Relaxed surfaces of HfNi2Al5 (I4/mmm)

Miller indices refer to the conventional cell with roughly a = 4.0 Å, c = 14.4 Å. A slab's termination, or an adsorbate's site, needn't be the most stable one. Unless it was free, the lattice is the bulk crystal's, which may come from another functional.

A (001) slab (10 Al, 2 Hf and 4 Ni atoms), relaxed in RPBE with the first 8 atoms held:
16
Lattice="4.0409 0 0 0 4.0409 0 0 0 27.5034" pbc="T T F"
Al 2.02 2.02 6.152
Hf 0 0 6.322
Al 2.02 0 8.391
Al 0 2.02 8.391
Ni 0 0 9.772
Ni 2.02 2.02 10.056
Al 2.02 0 11.425
Al 0 2.02 11.425
Al 0 0 13.567
Hf 2.02 2.02 13.601
Al 2.02 0 15.742
Al 0 2.02 15.742
Ni 2.02 2.02 17.126
Ni 0 0 17.396
Al 2.02 0 18.703
Al 0 2.02 18.703

A (001) slab with Cl added as an adsorbate (40 Al, 1 Cl, 8 Hf and 16 Ni atoms), relaxed in RPBE with the first 32 atoms held:
65
Lattice="8.0817 0 0 0 8.0817 0 0 0 27.5034" pbc="T T F"
Al 2.02 2.02 6.152
Al 6.061 2.02 6.152
Al 2.02 6.061 6.152
Al 6.061 6.061 6.152
Hf 0 0 6.322
Hf 4.041 0 6.322
Hf 0 4.041 6.322
Hf 4.041 4.041 6.322
Al 2.02 0 8.391
Al 6.061 0 8.391
Al 0 2.02 8.391
Al 4.041 2.02 8.391
Al 2.02 4.041 8.391
Al 6.061 4.041 8.391
Al 0 6.061 8.391
Al 4.041 6.061 8.391
Ni 0 0 9.772
Ni 4.041 0 9.772
Ni 0 4.041 9.772
Ni 4.041 4.041 9.772
Ni 2.02 2.02 10.056
Ni 6.061 2.02 10.056
Ni 2.02 6.061 10.056
Ni 6.061 6.061 10.056
Al 2.02 0 11.425
Al 6.061 0 11.425
Al 0 2.02 11.425
Al 4.041 2.02 11.425
Al 2.02 4.041 11.425
Al 6.061 4.041 11.425
Al 0 6.061 11.425
Al 4.041 6.061 11.425
Hf 2.019 2.02 13.605
Hf 6.062 2.02 13.605
Al 0 4.048 13.56
Al 4.041 4.05 13.566
Hf 2.016 6.061 13.585
Hf 6.065 6.061 13.585
Al 0 8.075 13.56
Al 4.041 8.072 13.567
Al 0 2.02 15.724
Al 4.041 2.02 15.701
Al 2.004 4.094 15.743
Al 6.078 4.094 15.743
Al 2.004 8.029 15.744
Al 6.078 8.029 15.744
Al 0 6.061 15.77
Al 4.041 6.061 15.774
Ni 2.032 2.02 17.001
Ni 6.049 2.02 17.001
Ni 4.041 0.012 17.349
Ni 4.041 4.03 17.35
Ni 1.974 6.061 17.355
Ni 6.107 6.061 17.355
Ni 0 4.092 17.452
Ni 0 8.03 17.454
Al 0 2.021 18.636
Al 2.044 0.112 18.665
Al 6.038 0.112 18.665
Al 4.041 2.02 18.717
Al 2.044 3.929 18.665
Al 6.038 3.929 18.665
Al 4.041 6.061 18.651
Al 0 6.061 18.918
Cl 0 6.061 21.108

A (001) slab with Cl added as an adsorbate (40 Al, 1 Cl, 8 Hf and 16 Ni atoms), relaxed in RPBE with the first 32 atoms held:
65
Lattice="8.0817 0 0 0 8.0817 0 0 0 27.5034" pbc="T T F"
Al 2.02 2.02 6.152
Al 6.061 2.02 6.152
Al 2.02 6.061 6.152
Al 6.061 6.061 6.152
Hf 0 0 6.322
Hf 4.041 0 6.322
Hf 0 4.041 6.322
Hf 4.041 4.041 6.322
Al 2.02 0 8.391
Al 6.061 0 8.391
Al 0 2.02 8.391
Al 4.041 2.02 8.391
Al 2.02 4.041 8.391
Al 6.061 4.041 8.391
Al 0 6.061 8.391
Al 4.041 6.061 8.391
Ni 0 0 9.772
Ni 4.041 0 9.772
Ni 0 4.041 9.772
Ni 4.041 4.041 9.772
Ni 2.02 2.02 10.056
Ni 6.061 2.02 10.056
Ni 2.02 6.061 10.056
Ni 6.061 6.061 10.056
Al 2.02 0 11.425
Al 6.061 0 11.425
Al 0 2.02 11.425
Al 4.041 2.02 11.425
Al 2.02 4.041 11.425
Al 6.061 4.041 11.425
Al 0 6.061 11.425
Al 4.041 6.061 11.425
Al 0.001 0.001 13.557
Al 4.037 0.004 13.557
Hf 2.018 2.018 13.608
Hf 6.059 2.023 13.587
Al 0.004 4.037 13.557
Al 4.038 4.038 13.576
Hf 2.023 6.059 13.587
Hf 6.061 6.061 13.61
Al 6.051 0.048 15.736
Al 8.061 2.013 15.739
Al 6.098 3.999 15.734
Al 0.048 6.051 15.736
Al 3.999 6.098 15.734
Al 2.013 8.061 15.739
Al 4.054 2.023 15.763
Al 2.023 4.054 15.763
Ni 6.062 6.062 16.949
Ni 1.977 1.977 17.142
Ni 6.079 2.04 17.314
Ni 4.11 4.11 17.321
Ni 2.04 6.079 17.314
Ni 4.005 0.022 17.447
Ni 0.022 4.005 17.447
Ni 8.074 8.074 17.373
Al 4.017 2.087 18.634
Al 2.087 4.017 18.634
Al 1.986 0.026 18.745
Al 0.026 1.986 18.745
Al 6.07 4.144 18.738
Al 4.144 6.07 18.738
Al 8.001 6.057 18.655
Al 6.057 8.001 18.655
Cl 1.082 1.082 20.76

A (001) slab with Cl added as an adsorbate (40 Al, 1 Cl, 8 Hf and 16 Ni atoms), relaxed in RPBE with the first 32 atoms held:
65
Lattice="8.0817 0 0 0 8.0817 0 0 0 27.5034" pbc="T T F"
Al 2.02 0 6.306
Al 6.061 0 6.306
Al 0 2.02 6.306
Al 4.041 2.02 6.306
Al 2.02 4.041 6.306
Al 6.061 4.041 6.306
Al 0 6.061 6.306
Al 4.041 6.061 6.306
Ni 0 0 7.615
Ni 4.041 0 7.615
Ni 0 4.041 7.615
Ni 4.041 4.041 7.615
Ni 2.02 2.02 7.886
Ni 6.061 2.02 7.886
Ni 2.02 6.061 7.886
Ni 6.061 6.061 7.886
Al 2.02 0 9.272
Al 6.061 0 9.272
Al 0 2.02 9.272
Al 4.041 2.02 9.272
Al 2.02 4.041 9.272
Al 6.061 4.041 9.272
Al 0 6.061 9.272
Al 4.041 6.061 9.272
Al 0 0 11.425
Al 4.041 0 11.425
Hf 2.02 2.02 11.425
Hf 6.061 2.02 11.425
Al 0 4.041 11.425
Al 4.041 4.041 11.425
Hf 2.02 6.061 11.425
Hf 6.061 6.061 11.425
Al 2.021 0 13.579
Al 6.061 0 13.579
Al 0 2.021 13.589
Al 4.041 2.02 13.579
Al 2.02 4.041 13.589
Al 6.062 4.041 13.589
Al 0 6.061 13.589
Al 4.041 6.062 13.578
Ni 2.031 2.01 14.944
Ni 6.051 2.01 14.944
Ni 2.031 6.072 14.943
Ni 6.05 6.072 14.943
Ni 0 0 15.246
Ni 0 4.042 15.248
Ni 4.041 4.04 15.246
Ni 4.041 0 15.261
Al 2.022 0 16.645
Al 6.059 0 16.645
Al 0 2.02 16.61
Al 4.041 2.019 16.646
Al 2.021 4.042 16.611
Al 6.06 4.042 16.611
Al 0 6.062 16.611
Al 4.041 6.063 16.644
Hf 0 0.001 18.671
Al 2.002 2.039 18.745
Al 6.08 2.039 18.745
Hf 0 4.041 18.687
Hf 4.041 4.041 18.671
Al 2.001 6.042 18.744
Al 6.08 6.042 18.744
Hf 4.041 8.076 19.04
Cl 4.041 0.008 21.401
